Relaxed structures: P63/mmc Zr2N2S(0001) on Fd-3m Ge(111)

4 cells of Zr2N2S(0001) on 3 of Ge(111), with [2-1-10] along [1-21]; the film is strained by −4.1% and −4.1% in the plane and +3.3% along its normal. The learned potential PET-MAD placed the film on the substrate, for up to three pairs of terminations. DFT then relaxed up to 6 Å on each side of the interface, with the rest of the substrate held and the rest of the film rigid, and the same atoms of each slab alone.

The strained slab of P63/mmc Zr2N2S(0001) alone (32 N, 16 S and 32 Zr atoms), relaxed in r2SCAN+rVV10:
80
Lattice="0 6.9296 0 -6.0012 -3.4648 0 0 0 38.4" pbc="T T F"
N -3.41 -0.073 6.751
N -0.409 1.66 6.751
N -3.41 3.392 6.751
N -0.409 5.124 6.751
Zr -5.41 -0.073 7.342
Zr -2.41 1.659 7.341
Zr -5.41 3.392 7.342
Zr -2.41 5.124 7.342
S -4.41 -1.805 9.249
S -1.409 -0.073 9.249
S -4.41 1.66 9.249
S -1.409 3.392 9.249
Zr -5.41 -0.073 11.174
Zr -2.409 1.659 11.174
Zr -5.41 3.392 11.174
Zr -2.409 5.124 11.174
N -3.409 -0.073 11.679
N -0.409 1.659 11.679
N -3.409 3.392 11.679
N -0.409 5.124 11.679
N -5.41 -0.073 13.44
N -2.409 1.659 13.44
N -5.41 3.392 13.44
N -2.409 5.124 13.44
Zr -3.409 -0.072 13.947
Zr -0.408 1.66 13.947
Zr -3.409 3.392 13.947
Zr -0.408 5.125 13.947
S -4.407 -1.807 15.878
S -1.407 -0.074 15.878
S -4.407 1.658 15.878
S -1.407 3.391 15.878
Zr -3.409 -0.075 17.809
Zr -0.409 1.658 17.809
Zr -3.409 3.39 17.809
Zr -0.409 5.123 17.809
N -5.41 -0.074 18.316
N -2.409 1.658 18.316
N -5.41 3.39 18.316
N -2.409 5.123 18.316
N -3.409 -0.074 20.071
N -0.408 1.658 20.071
N -3.409 3.391 20.071
N -0.408 5.123 20.071
Zr -5.41 -0.074 20.578
Zr -2.409 1.658 20.578
Zr -5.41 3.39 20.578
Zr -2.409 5.123 20.578
S -4.409 -1.806 22.509
S -1.408 -0.074 22.509
S -4.409 1.659 22.509
S -1.408 3.391 22.509
Zr -5.41 -0.074 24.439
Zr -2.409 1.659 24.439
Zr -5.41 3.391 24.439
Zr -2.409 5.123 24.439
N -3.41 -0.073 24.946
N -0.409 1.659 24.946
N -3.41 3.392 24.946
N -0.409 5.124 24.946
N -5.41 -0.073 26.701
N -2.409 1.659 26.701
N -5.41 3.392 26.701
N -2.409 5.124 26.701
Zr -3.41 -0.072 27.201
Zr -0.41 1.661 27.201
Zr -3.41 3.393 27.201
Zr -0.41 5.125 27.201
S -4.409 -1.806 29.118
S -1.408 -0.073 29.118
S -4.409 1.659 29.118
S -1.408 3.391 29.118
Zr -3.408 -0.071 31.021
Zr -0.407 1.661 31.021
Zr -3.408 3.394 31.021
Zr -0.407 5.126 31.021
N -5.408 -0.07 31.636
N -2.407 1.662 31.636
N -5.408 3.394 31.636
N -2.407 5.127 31.636
